Relaxed structures: Pnma SnSe(100) on F-43m CuI(110)

4 cells of SnSe(100) on 3 of CuI(110), with [010] along [1-10]; the film is strained by +2.9% and −2.6% in the plane and +0.2% along its normal. The learned potential PET-MAD placed the film on the substrate, for up to three pairs of terminations. DFT then relaxed up to 6 Å on each side of the interface, with the rest of the substrate held and the rest of the film rigid, and the same atoms of each slab alone.

The interface (27 Cu, 27 I, 32 Se and 32 Sn atoms), relaxed in r2SCAN+rVV10:
118
Lattice="4.2321 0 0 0 17.9554 0 0 0 53.76" pbc="T T F"
I 2.1 1.431 6.59
I 2.1 7.417 6.59
I 2.1 13.402 6.59
Cu 4.214 0.667 7.781
Cu 4.214 6.653 7.781
Cu 4.214 12.638 7.781
Cu 2.138 2.717 8.772
Cu 2.138 8.703 8.772
Cu 2.138 14.688 8.772
I 0.013 4.346 8.904
I 0.013 10.332 8.904
I 0.013 16.317 8.904
Cu 0.006 5.941 10.905
Cu 0.006 11.926 10.905
Cu 0.006 17.911 10.905
I 2.12 1.448 11.027
I 2.12 7.433 11.027
I 2.12 13.419 11.027
Cu 2.116 2.993 13.101
I 0 4.489 13.101
Cu 2.116 8.978 13.101
I 0 10.474 13.101
Cu 2.116 14.963 13.101
I 0 16.459 13.101
Cu 0 0 15.217
I 2.116 1.496 15.217
Cu 0 5.985 15.217
I 2.116 7.481 15.217
Cu 0 11.97 15.217
I 2.116 13.467 15.217
Cu 2.116 2.993 17.333
I 0 4.489 17.333
Cu 2.116 8.978 17.333
I 0 10.474 17.333
Cu 2.116 14.963 17.333
I 0 16.459 17.333
I 2.152 1.445 19.387
I 2.078 7.392 19.396
I 2.111 13.368 19.376
Cu 4.194 5.885 19.531
Cu 4.21 11.882 19.632
Cu 0.041 17.938 19.606
Cu 1.952 2.911 21.543
I 4.125 4.425 21.622
Cu 2.104 8.73 21.592
I 4.198 10.227 21.59
Cu 2.364 14.737 21.563
I 0.191 16.295 21.562
Cu 0.35 0.912 22.178
Cu 3.85 12.698 22.246
I 2.46 1.365 23.587
I 1.753 13.284 23.608
I 2.094 7.236 23.681
Cu 4.202 7.363 25.214
Sn 3.131 4.316 26.692
Sn 3.273 9.183 26.848
Sn 3.155 17.93 26.842
Sn 3.256 13.55 26.887
Se 1.036 1.843 27.124
Se 0.977 6.19 27.067
Se 1.145 10.967 27.094
Se 1.127 15.386 27.143
Se 3.121 4.102 29.424
Se 3.15 8.581 29.472
Se 3.225 13.116 29.593
Se 3.189 17.605 29.567
Sn 1.014 2.281 29.803
Sn 0.991 6.742 29.77
Sn 1.121 11.309 29.846
Sn 1.084 15.791 29.848
Sn 3.185 1.316 32.545
Sn 3.185 5.805 32.545
Sn 3.185 10.294 32.545
Sn 3.185 14.783 32.545
Se 1.065 4.026 32.876
Se 1.065 8.514 32.876
Se 1.065 13.003 32.876
Se 1.065 17.492 32.876
Se 3.179 1.782 35.268
Se 3.179 6.271 35.268
Se 3.179 10.76 35.268
Se 3.179 15.249 35.268
Sn 1.064 3.565 35.598
Sn 1.064 8.054 35.598
Sn 1.064 12.543 35.598
Sn 1.064 17.031 35.598
Sn 3.172 0.14 38.302
Sn 3.172 4.629 38.302
Sn 3.172 9.118 38.302
Sn 3.172 13.607 38.302
Se 1.061 1.918 38.636
Se 1.061 6.407 38.636
Se 1.061 10.895 38.636
Se 1.061 15.384 38.636
Se 3.178 4.161 41.023
Se 3.178 8.65 41.023
Se 3.178 13.139 41.023
Se 3.178 17.628 41.023
Sn 1.061 2.381 41.357
Sn 1.061 6.87 41.357
Sn 1.061 11.359 41.357
Sn 1.061 15.848 41.357
Sn 3.174 1.375 44.143
Sn 3.174 5.864 44.143
Sn 3.174 10.352 44.143
Sn 3.174 14.841 44.143
Se 1.056 4.041 44.418
Se 1.056 8.53 44.418
Se 1.056 13.019 44.418
Se 1.056 17.508 44.418
Se 3.178 1.801 46.841
Se 3.178 6.29 46.841
Se 3.178 10.779 46.841
Se 3.178 15.268 46.841
Sn 1.059 3.647 47.116
Sn 1.059 8.136 47.116
Sn 1.059 12.624 47.116
Sn 1.059 17.113 47.116

The strained slab of Pnma SnSe(100) alone (32 Se and 32 Sn atoms), relaxed in r2SCAN+rVV10:
64
Lattice="4.2321 0 0 0 17.9554 0 0 0 33.6" pbc="T T F"
Sn 3.179 0.012 6.668
Sn 3.179 4.5 6.668
Sn 3.18 8.988 6.668
Sn 3.18 13.477 6.668
Se 1.063 1.851 6.935
Se 1.063 6.339 6.935
Se 1.064 10.828 6.936
Se 1.064 15.316 6.935
Se 3.18 4.09 9.344
Se 3.18 8.578 9.344
Se 3.18 13.067 9.344
Se 3.18 17.556 9.345
Sn 1.065 2.257 9.632
Sn 1.064 6.745 9.631
Sn 1.064 11.233 9.632
Sn 1.065 15.723 9.631
Sn 3.186 1.278 12.39
Sn 3.186 5.767 12.39
Sn 3.186 10.256 12.39
Sn 3.186 14.745 12.39
Se 1.066 3.988 12.721
Se 1.066 8.476 12.721
Se 1.066 12.965 12.721
Se 1.066 17.454 12.721
Se 3.181 1.744 15.113
Se 3.181 6.233 15.113
Se 3.181 10.722 15.113
Se 3.181 15.211 15.113
Sn 1.065 3.527 15.443
Sn 1.065 8.016 15.443
Sn 1.065 12.505 15.443
Sn 1.065 16.993 15.443
Sn 3.174 0.102 18.147
Sn 3.174 4.591 18.147
Sn 3.174 9.08 18.147
Sn 3.174 13.569 18.147
Se 1.062 1.88 18.481
Se 1.062 6.369 18.481
Se 1.062 10.857 18.481
Se 1.062 15.346 18.481
Se 3.179 4.123 20.868
Se 3.179 8.612 20.868
Se 3.179 13.101 20.868
Se 3.179 17.59 20.868
Sn 1.062 2.343 21.202
Sn 1.062 6.832 21.202
Sn 1.062 11.321 21.202
Sn 1.062 15.809 21.202
Sn 3.175 1.337 23.988
Sn 3.175 5.826 23.988
Sn 3.175 10.315 23.988
Sn 3.175 14.803 23.988
Se 1.058 4.003 24.263
Se 1.058 8.492 24.263
Se 1.058 12.981 24.263
Se 1.058 17.47 24.263
Se 3.179 1.763 26.686
Se 3.179 6.252 26.686
Se 3.179 10.741 26.686
Se 3.179 15.23 26.686
Sn 1.06 3.609 26.961
Sn 1.06 8.098 26.961
Sn 1.06 12.586 26.961
Sn 1.06 17.075 26.961
